Relaxed structures: Ni(001) on ZnO(10−10) (wurtzite structure)

The metal film is strained to fit the substrate, and the learned potential PET-MAD placed it. DFT then relaxed the substrate's upper half and the film's two nearest planes, with the rest of the film rigid.

The substrate's slab alone (18 O and 18 Zn atoms), relaxed in r2SCAN+rVV10:
36
Lattice="0 5.1955 0 -9.6755 0 0 0 0 24.5334" pbc="T T F"
O -6.45 1.986 5.5
O -3.225 1.986 5.5
O 0 1.986 5.5
Zn -6.453 0.167 5.771
Zn -3.228 0.167 5.771
Zn -0.003 0.167 5.771
Zn -8.062 2.583 6.318
Zn -4.837 2.583 6.318
Zn -1.612 2.583 6.318
O -8.066 4.55 6.381
O -4.84 4.55 6.381
O -1.615 4.55 6.381
Zn -8.063 0.002 8.28
Zn -4.838 0.002 8.28
Zn -1.613 0.002 8.28
O -8.063 1.973 8.28
O -4.838 1.973 8.28
O -1.613 1.973 8.28
Zn -6.452 2.618 9.129
Zn -3.226 2.618 9.129
Zn -0.001 2.618 9.129
O -6.451 4.583 9.18
O -3.226 4.583 9.18
O -0.001 4.583 9.18
O -6.45 1.987 11.044
O -3.225 1.987 11.044
O 0 1.987 11.044
Zn -6.451 0.02 11.136
Zn -3.226 0.02 11.136
Zn -0.001 0.02 11.136
Zn -8.063 2.797 11.658
Zn -4.838 2.797 11.658
Zn -1.613 2.797 11.658
O -8.064 4.617 11.956
O -4.838 4.617 11.956
O -1.613 4.617 11.956

The strained film alone (32 Ni atoms), relaxed in r2SCAN+rVV10:
32
Lattice="0 5.1955 0 -9.6755 0 0 0 0 24.5334" pbc="T T F"
Ni -7.717 0.26 14.225
Ni -5.298 0.26 14.225
Ni -2.879 0.26 14.225
Ni -0.46 0.26 14.225
Ni -7.717 2.858 14.225
Ni -5.298 2.857 14.225
Ni -2.879 2.857 14.225
Ni -0.46 2.857 14.225
Ni -8.926 1.558 15.839
Ni -6.508 1.558 15.839
Ni -4.089 1.558 15.839
Ni -1.67 1.558 15.839
Ni -8.926 4.156 15.839
Ni -6.508 4.156 15.839
Ni -4.089 4.156 15.839
Ni -1.67 4.156 15.839
Ni -7.718 0.258 17.555
Ni -5.299 0.258 17.555
Ni -2.88 0.258 17.555
Ni -0.461 0.258 17.555
Ni -7.718 2.856 17.555
Ni -5.299 2.856 17.555
Ni -2.88 2.856 17.555
Ni -0.461 2.856 17.555
Ni -8.928 1.557 19.289
Ni -6.509 1.557 19.289
Ni -4.09 1.557 19.289
Ni -1.671 1.557 19.289
Ni -8.928 4.155 19.289
Ni -6.509 4.155 19.289
Ni -4.09 4.155 19.289
Ni -1.671 4.155 19.289
